Relaxed structures: Pb(111) on La-ended La2SiO5(010) (X1 oxyorthosilicate structure)

The metal film is strained to fit the substrate, and the learned potential PET-MAD placed it. DFT then relaxed the substrate's upper half and the film's two nearest planes, with the rest of the film rigid.

The interface (32 La, 80 O, 48 Pb and 16 Si atoms), relaxed in r2SCAN+rVV10:
176
Lattice="7.0313 0 0 -1.126 17.612 0 0 0 37.2417" pbc="T T F"
O 2.617 0.568 5.5
O 5.569 9.374 5.5
O 3.69 7.233 5.8
O -0.388 16.039 5.8
O 0.946 7.459 6.141
O 3.898 16.265 6.141
Si 4.414 8.622 6.276
Si 0.335 17.428 6.276
O 2.102 5.086 6.354
O 5.055 13.892 6.354
La 6.723 4.484 6.644
Si 2.289 6.706 6.583
La 2.644 13.29 6.644
Si 5.242 15.512 6.583
O 0.258 0.803 6.786
La 4.588 0.858 6.802
O 4.977 3.192 6.811
O 3.21 9.609 6.786
La 0.509 9.664 6.802
O 0.898 11.998 6.811
O 5.32 8.224 7.728
O 1.241 17.03 7.728
O 2.571 6.842 8.183
O 5.524 15.648 8.183
La 3.194 4.381 8.369
O 5.388 5.584 8.367
La 6.147 13.187 8.369
O 1.309 14.39 8.367
O 0.756 3.578 8.479
O 3.709 12.384 8.479
O 3.207 1.915 8.947
Si 5.433 7.104 8.93
O 6.16 10.721 8.947
Si 1.354 15.909 8.93
La 0.941 1.282 8.968
La 3.894 10.088 8.968
O 5.58 0.983 9.232
O 1.501 9.789 9.232
O -0.251 7.083 9.864
O 2.702 15.889 9.864
O 4.339 7.59 10.015
O 0.261 16.396 10.015
Si 4.402 1.766 10.079
Si 0.323 10.572 10.079
O 4.752 3.325 10.448
O 0.673 12.131 10.448
La -0.143 4.609 10.467
O 2.148 5.282 10.501
La 2.81 13.415 10.467
O 5.1 14.088 10.501
La 1.971 7.651 10.564
La 4.924 16.457 10.564
O 0.614 0.857 11.379
O 4.041 0.889 11.376
O -0.038 9.695 11.376
O 3.566 9.663 11.379
La 5.482 7.832 12.122
La 1.403 16.638 12.122
O 1.079 3.354 12.267
La 3.38 4.519 12.341
O 5.646 5.406 12.32
O 4.031 12.16 12.267
La -0.699 13.325 12.341
O 1.567 14.212 12.32
Si 0.895 1.774 12.667
Si 3.848 10.58 12.667
O 3.285 6.983 12.782
O -0.796 15.788 12.78
O 0.8 7.577 12.939
O 3.749 16.38 12.938
O 2.146 1.171 13.521
O 5.098 9.979 13.521
O 6.709 1.797 13.774
Si 2.036 7.007 13.85
O 2.627 10.603 13.769
Si 4.986 15.811 13.848
O 4.34 3.338 14.191
O 0.255 12.147 14.196
La 6.569 4.308 14.284
O 1.851 5.435 14.273
La 2.486 13.109 14.269
O 4.8 14.24 14.272
La 4.508 0.96 14.366
La 0.426 9.767 14.366
O 5.851 7.915 15.091
O 2.211 7.975 15.139
O 1.764 16.719 15.103
O 5.16 16.778 15.136
La 1.002 0.971 15.744
La 3.955 9.773 15.739
O 5.151 5.476 15.974
O 1.071 14.272 15.986
O 0.787 3.332 16.079
La 3.056 4.161 16.097
O 3.733 12.139 16.061
La 5.99 12.965 16.11
Si 5.541 7.007 16.392
Si 1.439 15.811 16.397
O 3.272 1.705 16.462
O 6.216 10.498 16.462
O 5.814 1.248 16.897
O 1.734 10.084 16.904
O 4.363 7.824 17.241
O 0.253 16.62 17.242
O -0.293 6.802 17.491
O 2.622 15.608 17.514
Si 4.413 1.668 17.671
Si 0.324 10.477 17.673
O 2.108 5.318 17.872
La 1.904 7.662 17.875
O 5.019 14.116 17.881
La 4.825 16.466 17.872
O 4.484 3.223 18.183
O 0.343 12.03 18.194
La 2.711 13.126 18.187
La -0.144 4.304 18.261
O 4.135 0.52 18.769
O 0.076 9.328 18.778
La 5.359 7.736 19.57
La 1.236 16.518 19.572
O 5.541 5.545 19.719
O 3.151 7.167 19.726
O 1.354 14.325 19.705
O -0.985 15.978 19.747
La 3.295 4.773 19.814
O 1.222 3.577 19.942
O 4.006 12.394 19.909
La 6.129 13.577 19.858
Pb 3.196 11.971 21.975
Pb 1.175 3.152 22.189
Pb 0.084 0.07 22.86
Pb 3.487 0.176 22.944
Pb 4.937 3.107 22.928
Pb 6.613 6.063 22.938
Pb 1.293 8.995 22.868
Pb 4.676 8.973 23.001
Pb -0.586 11.811 23.022
Pb 1.018 14.72 23.036
Pb 4.391 14.837 23.026
Pb 3.051 5.976 23.136
Pb 5.401 1.169 25.608
Pb 1.813 1.114 25.65
Pb -0.095 4.07 25.73
Pb 1.387 7.022 25.725
Pb -0.468 9.927 25.672
Pb 3.005 9.936 25.699
Pb 4.628 12.831 25.705
Pb 2.712 15.832 25.722
Pb 3.371 4.015 25.762
Pb 4.966 6.972 25.778
Pb 1.149 12.86 25.777
Pb -0.825 15.778 25.77
Pb 0.075 1.954 28.666
Pb 3.591 1.954 28.666
Pb 1.645 4.89 28.666
Pb 5.161 4.89 28.666
Pb -0.3 7.825 28.666
Pb 3.216 7.825 28.666
Pb 1.27 10.76 28.666
Pb 4.786 10.76 28.666
Pb -0.675 13.696 28.666
Pb 2.84 13.696 28.666
Pb 0.895 16.631 28.666
Pb 4.41 16.631 28.666
Pb 1.77 2.933 31.526
Pb 5.286 2.933 31.526
Pb -0.175 5.868 31.526
Pb 3.341 5.868 31.526
Pb 1.395 8.803 31.526
Pb 4.911 8.803 31.526
Pb -0.55 11.739 31.526
Pb 2.965 11.739 31.526
Pb 1.02 14.674 31.526
Pb 4.535 14.674 31.526
Pb -0.926 17.609 31.526
Pb 2.59 17.609 31.526

The strained film alone (48 Pb atoms), relaxed in r2SCAN+rVV10:
48
Lattice="7.0313 0 0 -1.126 17.612 0 0 0 37.2417" pbc="T T F"
Pb 0.074 0.146 22.927
Pb 3.601 0.146 22.932
Pb 1.622 3.079 22.932
Pb 5.137 3.093 22.945
Pb -0.296 6.034 22.936
Pb 3.225 6.044 22.949
Pb 1.275 8.979 22.931
Pb 4.794 8.951 22.935
Pb 2.816 11.886 22.912
Pb 0.902 14.835 22.936
Pb -0.693 11.899 22.955
Pb 4.413 14.829 22.955
Pb 1.842 1.138 25.668
Pb 5.364 1.133 25.691
Pb -0.105 4.068 25.688
Pb 3.405 4.067 25.688
Pb 1.47 7.004 25.689
Pb 4.992 6.997 25.696
Pb -0.47 9.936 25.694
Pb 3.053 9.937 25.68
Pb 1.148 12.859 25.661
Pb 4.647 12.878 25.73
Pb -0.831 15.808 25.693
Pb 2.674 15.813 25.692
Pb 0.075 1.954 28.666
Pb 3.591 1.954 28.666
Pb 1.645 4.89 28.666
Pb 5.161 4.89 28.666
Pb -0.3 7.825 28.666
Pb 3.216 7.825 28.666
Pb 1.27 10.76 28.666
Pb 4.786 10.76 28.666
Pb -0.675 13.696 28.666
Pb 2.84 13.696 28.666
Pb 0.895 16.631 28.666
Pb 4.41 16.631 28.666
Pb 1.77 2.933 31.526
Pb 5.286 2.933 31.526
Pb -0.175 5.868 31.526
Pb 3.341 5.868 31.526
Pb 1.395 8.803 31.526
Pb 4.911 8.803 31.526
Pb -0.55 11.739 31.526
Pb 2.965 11.739 31.526
Pb 1.02 14.674 31.526
Pb 4.535 14.674 31.526
Pb -0.926 17.609 31.526
Pb 2.59 17.609 31.526

The substrate's slab alone (32 La, 80 O and 16 Si atoms), relaxed in r2SCAN+rVV10:
128
Lattice="7.0313 0 0 -1.126 17.612 0 0 0 37.2417" pbc="T T F"
O 2.617 0.568 5.5
O 5.569 9.374 5.5
O 3.69 7.233 5.8
O -0.388 16.039 5.8
O 0.946 7.459 6.141
O 3.898 16.265 6.141
Si 4.414 8.622 6.276
Si 0.335 17.428 6.276
O 2.102 5.086 6.354
O 5.055 13.892 6.354
La 6.723 4.484 6.644
Si 2.289 6.706 6.583
La 2.644 13.29 6.644
Si 5.242 15.512 6.583
O 0.258 0.803 6.786
La 4.588 0.858 6.802
O 4.977 3.192 6.811
O 3.21 9.609 6.786
La 0.509 9.664 6.802
O 0.898 11.998 6.811
O 5.32 8.224 7.728
O 1.241 17.03 7.728
O 2.571 6.842 8.183
O 5.524 15.648 8.183
La 3.194 4.381 8.369
O 5.388 5.584 8.367
La 6.147 13.187 8.369
O 1.309 14.39 8.367
O 0.756 3.578 8.479
O 3.709 12.384 8.479
O 3.207 1.915 8.947
Si 5.433 7.104 8.93
O 6.16 10.721 8.947
Si 1.354 15.909 8.93
La 0.941 1.282 8.968
La 3.894 10.088 8.968
O 5.58 0.983 9.232
O 1.501 9.789 9.232
O -0.251 7.083 9.864
O 2.702 15.889 9.864
O 4.339 7.59 10.015
O 0.261 16.396 10.015
Si 4.402 1.766 10.079
Si 0.323 10.572 10.079
O 4.752 3.325 10.448
O 0.673 12.131 10.448
La -0.143 4.609 10.467
O 2.148 5.282 10.501
La 2.81 13.415 10.467
O 5.1 14.088 10.501
La 1.971 7.651 10.564
La 4.924 16.457 10.564
O 0.614 0.857 11.379
O 4.041 0.889 11.376
O -0.038 9.695 11.376
O 3.566 9.663 11.379
La 5.482 7.832 12.122
La 1.403 16.638 12.122
O 1.079 3.354 12.267
La 3.38 4.519 12.341
O 5.646 5.406 12.32
O 4.031 12.16 12.267
La -0.699 13.325 12.341
O 1.567 14.212 12.32
Si 0.895 1.774 12.667
Si 3.848 10.58 12.667
O 3.283 6.984 12.776
O -0.795 15.79 12.776
O 0.8 7.572 12.916
O 3.753 16.378 12.916
O 2.147 1.179 13.518
O 5.1 9.986 13.518
O 6.706 1.792 13.767
Si 2.03 7.005 13.837
O 2.627 10.598 13.767
Si 4.983 15.811 13.837
O 4.338 3.321 14.172
O 0.259 12.127 14.172
La 4.503 0.957 14.341
La 6.569 4.299 14.269
O 1.845 5.434 14.26
La 0.425 9.763 14.341
La 2.491 13.105 14.269
O 4.798 14.241 14.26
O 5.835 7.912 15.052
O 2.192 7.978 15.123
O 1.756 16.718 15.052
O 5.144 16.784 15.123
La 0.997 0.975 15.729
La 3.949 9.781 15.729
O 5.126 5.47 15.907
O 1.047 14.276 15.907
O 0.792 3.319 16.048
O 3.745 12.125 16.048
La 3.049 4.144 16.075
La 6.001 12.95 16.075
Si 5.516 6.99 16.335
Si 1.437 15.796 16.335
O 3.27 1.675 16.451
O 6.222 10.482 16.451
O 5.814 1.266 16.902
O 1.735 10.072 16.902
O 4.33 7.792 17.196
O 0.251 16.598 17.196
O -0.338 6.799 17.458
O 2.615 15.605 17.458
Si 4.403 1.666 17.665
Si 0.324 10.472 17.665
O 2.128 5.362 17.801
La 1.871 7.662 17.831
O 5.081 14.168 17.801
La 4.823 16.468 17.831
O 4.443 3.22 18.179
O 0.365 12.026 18.179
La -0.154 4.27 18.257
La 2.798 13.076 18.257
O 4.14 0.523 18.777
O 0.062 9.329 18.777
La 5.298 7.689 19.444
La 1.219 16.495 19.444
O 5.494 5.557 19.737
O 3.088 7.181 19.732
O 1.415 14.363 19.737
O -0.991 15.987 19.732
O 1.265 3.602 19.756
La 3.172 4.737 19.771
O 4.218 12.408 19.756
La 6.125 13.543 19.771

The strained film alone (48 Pb atoms), relaxed in r2SCAN+rVV10:
48
Lattice="7.0313 0 0 -1.126 17.612 0 0 0 37.2417" pbc="T T F"
Pb 3.448 0.403 21.969
Pb 6.963 0.403 21.969
Pb 1.502 3.338 21.969
Pb 5.018 3.338 21.969
Pb 3.072 6.274 21.969
Pb 6.588 6.274 21.969
Pb 1.127 9.209 21.969
Pb 4.642 9.209 21.969
Pb 2.697 12.145 21.969
Pb 6.213 12.144 21.969
Pb 0.751 15.08 21.969
Pb 4.267 15.08 21.969
Pb 1.745 1.376 24.715
Pb 5.261 1.376 24.715
Pb -0.2 4.311 24.715
Pb 3.315 4.311 24.715
Pb 1.37 7.247 24.716
Pb 4.886 7.247 24.715
Pb -0.576 10.182 24.715
Pb 2.94 10.182 24.715
Pb 0.995 13.117 24.715
Pb 4.51 13.117 24.715
Pb -0.951 16.053 24.715
Pb 2.565 16.053 24.715
Pb 0.059 2.189 27.681
Pb 3.575 2.189 27.681
Pb 1.629 5.124 27.681
Pb 5.145 5.124 27.681
Pb -0.316 8.06 27.681
Pb 3.2 8.06 27.681
Pb 1.254 10.995 27.681
Pb 4.77 10.995 27.681
Pb -0.692 13.93 27.681
Pb 2.824 13.93 27.681
Pb 0.879 16.866 27.681
Pb 4.394 16.866 27.681
Pb 0.184 0.232 30.541
Pb 3.7 0.232 30.541
Pb 1.754 3.167 30.541
Pb 5.27 3.167 30.541
Pb -0.191 6.103 30.541
Pb 3.325 6.103 30.541
Pb 1.379 9.038 30.541
Pb 4.895 9.038 30.541
Pb -0.566 11.973 30.541
Pb 2.949 11.973 30.541
Pb 1.004 14.909 30.541
Pb 4.52 14.909 30.541
